Relaxed surfaces of Fe5Ge (P-3m1)

Miller indices refer to the conventional cell with roughly a = 4.0 Å, c = 5.0 Å. A slab's termination, or an adsorbate's site, needn't be the most stable one. Unless it was free, the lattice is the bulk crystal's, which may come from another functional.

A (11-20) slab (25 Fe and 5 Ge atoms, net moment 61.2 μB), relaxed in RPBE:
30
Lattice="5.0435 0 0 0 7.0877 0 0 0 22.3242" pbc="T T F"
Ge 2.522 0 6.879
Fe 0 0 7.127
Fe 1.552 2.318 7.076
Fe 4.133 2.341 7.113
Fe 0.911 4.746 7.113
Fe 3.491 4.769 7.076
Fe 0.847 1.177 9.131
Fe 3.395 1.168 9.091
Fe 0 3.544 9.084
Ge 2.522 3.544 9.113
Fe 1.648 5.92 9.091
Fe 4.197 5.911 9.131
Fe 0 0 11.162
Ge 2.522 0 11.162
Fe 1.613 2.368 11.162
Fe 4.177 2.359 11.162
Fe 0.866 4.729 11.162
Fe 3.431 4.72 11.162
Fe 0.847 1.177 13.193
Fe 3.395 1.168 13.233
Fe 0 3.544 13.24
Ge 2.522 3.544 13.211
Fe 1.648 5.92 13.233
Fe 4.197 5.911 13.193
Fe 0 0 15.198
Fe 1.552 2.318 15.248
Fe 4.133 2.341 15.211
Fe 0.911 4.746 15.211
Fe 3.491 4.769 15.248
Ge 2.522 0 15.445

A (11-20) slab with H added as an adsorbate (50 Fe, 10 Ge and 1 H atoms, net moment 121.8 μB), relaxed in RPBE with the first 36 atoms held:
61
Lattice="5.0435 7.0877 0 -5.0435 7.0877 0 0 0 22.3242" pbc="T T F"
Ge -2.522 7.088 5.629
Ge 2.522 7.088 5.629
Fe 1.552 2.318 5.826
Fe -1.552 4.769 5.826
Fe 1.552 9.406 5.826
Fe -1.552 11.857 5.826
Fe 0 0 5.877
Fe -0.911 2.341 5.863
Fe 0.911 4.746 5.863
Fe 0 7.088 5.877
Fe -0.911 9.429 5.863
Fe 0.911 11.834 5.863
Fe 0 3.544 7.834
Fe -3.395 5.92 7.841
Fe 1.648 5.92 7.841
Fe -1.648 8.256 7.841
Fe 3.395 8.256 7.841
Fe 0 10.632 7.834
Ge -2.522 3.544 7.863
Ge 2.522 3.544 7.863
Fe -0.847 5.911 7.881
Fe 4.197 5.911 7.881
Fe -4.197 8.264 7.881
Fe 0.847 8.264 7.881
Fe 0 0 9.912
Fe -0.866 2.359 9.912
Fe 1.613 2.368 9.912
Fe -1.613 4.72 9.912
Fe 0.866 4.729 9.912
Ge -2.522 7.088 9.912
Fe 0 7.088 9.912
Ge 2.522 7.088 9.912
Fe -0.866 9.447 9.912
Fe 1.613 9.456 9.912
Fe -1.613 11.807 9.912
Fe 0.866 11.816 9.912
Ge 2.521 3.542 11.922
Fe -0.848 5.909 11.942
Fe 0.849 8.264 11.942
Ge -2.523 3.545 11.956
Fe -0.003 3.548 11.987
Fe -3.4 5.922 11.981
Fe 1.644 5.919 11.983
Fe 4.192 5.906 11.952
Fe -4.19 8.269 11.956
Fe -1.644 8.257 11.987
Fe 3.4 8.254 11.982
Fe 0.002 10.63 11.989
Fe -0.008 7.084 13.943
Fe 5.035 7.084 13.948
Fe 1.573 2.336 14.017
Fe -0.902 2.35 13.959
Fe 0.916 4.737 13.979
Fe -1.56 4.779 13.996
Fe -0.888 9.43 13.973
Fe 1.565 9.405 13.995
Fe -1.581 11.839 14.003
Fe 0.902 11.833 13.959
Ge -2.535 7.096 14.191
Ge 2.519 7.085 14.19
H 2.188 3.786 14.904

A (11-20) slab with H added as an adsorbate (50 Fe, 10 Ge and 1 H atoms, net moment 121.8 μB), relaxed in RPBE with the first 36 atoms held:
61
Lattice="5.0435 7.0877 0 -5.0435 7.0877 0 0 0 22.3242" pbc="T T F"
Ge -2.522 7.088 5.629
Ge 2.522 7.088 5.629
Fe 1.552 2.318 5.826
Fe -1.552 4.769 5.826
Fe 1.552 9.406 5.826
Fe -1.552 11.857 5.826
Fe 0 0 5.877
Fe -0.911 2.341 5.863
Fe 0.911 4.746 5.863
Fe 0 7.088 5.877
Fe -0.911 9.429 5.863
Fe 0.911 11.834 5.863
Fe 0 3.544 7.834
Fe -3.395 5.92 7.841
Fe 1.648 5.92 7.841
Fe -1.648 8.256 7.841
Fe 3.395 8.256 7.841
Fe 0 10.632 7.834
Ge -2.522 3.544 7.863
Ge 2.522 3.544 7.863
Fe -0.847 5.911 7.881
Fe 4.197 5.911 7.881
Fe -4.197 8.264 7.881
Fe 0.847 8.264 7.881
Fe 0 0 9.912
Fe -0.866 2.359 9.912
Fe 1.613 2.368 9.912
Fe -1.613 4.72 9.912
Fe 0.866 4.729 9.912
Ge -2.522 7.088 9.912
Fe 0 7.088 9.912
Ge 2.522 7.088 9.912
Fe -0.866 9.447 9.912
Fe 1.613 9.456 9.912
Fe -1.613 11.807 9.912
Fe 0.866 11.816 9.912
Fe -0.852 5.911 11.941
Fe 4.19 5.915 11.943
Fe -4.194 8.263 11.943
Fe 0.853 8.264 11.944
Ge -2.521 3.547 11.957
Fe 0.003 3.542 11.96
Ge 2.521 3.543 11.956
Fe -3.4 5.918 11.981
Fe 1.642 5.911 12
Fe -1.643 8.254 11.981
Fe 3.4 8.265 11.998
Fe -0.001 10.633 11.982
Fe 1.585 2.305 13.994
Fe -0.889 2.371 13.967
Fe 0.878 4.721 13.975
Fe -1.58 4.774 14.003
Fe -0.004 7.102 13.95
Fe 5.036 7.09 13.952
Fe -0.899 9.435 13.957
Fe 1.551 9.408 13.996
Fe 0.888 11.838 13.953
Fe -1.578 11.857 13.99
Ge -2.528 7.076 14.189
Ge 2.519 7.088 14.203
H -0.438 3.855 14.943

A (11-20) slab with H added as an adsorbate (50 Fe, 10 Ge and 1 H atoms, net moment 121.6 μB), relaxed in RPBE with the first 36 atoms held:
61
Lattice="5.0435 7.0877 0 -5.0435 7.0877 0 0 0 22.3242" pbc="T T F"
Ge -2.522 7.088 5.629
Ge 2.522 7.088 5.629
Fe 1.552 2.318 5.826
Fe -1.552 4.769 5.826
Fe 1.552 9.406 5.826
Fe -1.552 11.857 5.826
Fe 0 0 5.877
Fe -0.911 2.341 5.863
Fe 0.911 4.746 5.863
Fe 0 7.088 5.877
Fe -0.911 9.429 5.863
Fe 0.911 11.834 5.863
Fe 0 3.544 7.834
Fe -3.395 5.92 7.841
Fe 1.648 5.92 7.841
Fe -1.648 8.256 7.841
Fe 3.395 8.256 7.841
Fe 0 10.632 7.834
Ge -2.522 3.544 7.863
Ge 2.522 3.544 7.863
Fe -0.847 5.911 7.881
Fe 4.197 5.911 7.881
Fe -4.197 8.264 7.881
Fe 0.847 8.264 7.881
Fe 0 0 9.912
Fe -0.866 2.359 9.912
Fe 1.613 2.368 9.912
Fe -1.613 4.72 9.912
Fe 0.866 4.729 9.912
Ge -2.522 7.088 9.912
Fe 0 7.088 9.912
Ge 2.522 7.088 9.912
Fe -0.866 9.447 9.912
Fe 1.613 9.456 9.912
Fe -1.613 11.807 9.912
Fe 0.866 11.816 9.912
Fe -0.844 5.909 11.948
Fe -4.197 8.262 11.935
Fe 0.848 8.263 11.934
Ge -2.517 3.541 11.958
Fe 0 3.545 11.977
Fe -3.396 5.92 11.978
Fe 1.651 5.915 11.987
Fe 4.205 5.919 11.961
Fe -1.649 8.258 11.974
Fe 3.392 8.25 11.969
Ge -2.525 10.625 11.968
Fe 0.002 10.633 11.982
Fe -0.911 2.341 13.949
Fe 0.037 7.092 13.945
Fe -0.909 9.426 13.946
Fe 1.559 2.288 14.012
Fe -1.557 4.745 14.002
Fe 0.907 4.724 13.966
Fe -5.003 7.094 14.003
Fe 1.558 9.403 13.983
Fe 0.907 11.831 13.953
Fe -1.547 11.859 14
Ge -2.462 7.064 14.144
Ge 2.544 7.089 14.18
H 0.249 1.556 14.992

A (11-20) slab (50 Fe and 10 Ge atoms, net moment 122 μB), relaxed in RPBE with the first 36 atoms held:
60
Lattice="5.0435 7.0877 0 -5.0435 7.0877 0 0 0 22.3242" pbc="T T F"
Ge -2.522 7.088 5.629
Ge 2.522 7.088 5.629
Fe 1.552 2.318 5.826
Fe -1.552 4.769 5.826
Fe 1.552 9.406 5.826
Fe -1.552 11.857 5.826
Fe 0 0 5.877
Fe -0.911 2.341 5.863
Fe 0.911 4.746 5.863
Fe 0 7.088 5.877
Fe -0.911 9.429 5.863
Fe 0.911 11.834 5.863
Fe 0 3.544 7.834
Fe -3.395 5.92 7.841
Fe 1.648 5.92 7.841
Fe -1.648 8.256 7.841
Fe 3.395 8.256 7.841
Fe 0 10.632 7.834
Ge -2.522 3.544 7.863
Ge 2.522 3.544 7.863
Fe -0.847 5.911 7.881
Fe 4.197 5.911 7.881
Fe -4.197 8.264 7.881
Fe 0.847 8.264 7.881
Fe 0 0 9.912
Fe -0.866 2.359 9.912
Fe 1.613 2.368 9.912
Fe -1.613 4.72 9.912
Fe 0.866 4.729 9.912
Ge -2.522 7.088 9.912
Fe 0 7.088 9.912
Ge 2.522 7.088 9.912
Fe -0.866 9.447 9.912
Fe 1.613 9.456 9.912
Fe -1.613 11.807 9.912
Fe 0.866 11.816 9.912
Fe -0.847 5.91 11.942
Fe 4.196 5.911 11.942
Fe -4.196 8.265 11.943
Fe 0.847 8.265 11.942
Ge -2.522 3.545 11.955
Fe 0 3.543 11.987
Ge 2.521 3.544 11.954
Fe -3.397 5.922 11.984
Fe 1.647 5.922 11.983
Fe -1.647 8.254 11.984
Fe 3.396 8.255 11.985
Fe 0 10.632 11.986
Fe -0.002 7.088 13.947
Fe 5.041 7.089 13.947
Fe -0.909 2.346 13.964
Fe 1.551 2.322 13.994
Fe 0.907 4.745 13.962
Fe -1.555 4.77 13.993
Fe -0.91 9.431 13.963
Fe 1.551 9.407 13.994
Fe 0.907 11.832 13.963
Fe -1.554 11.855 13.992
Ge -2.524 7.09 14.196
Ge 2.52 7.087 14.197
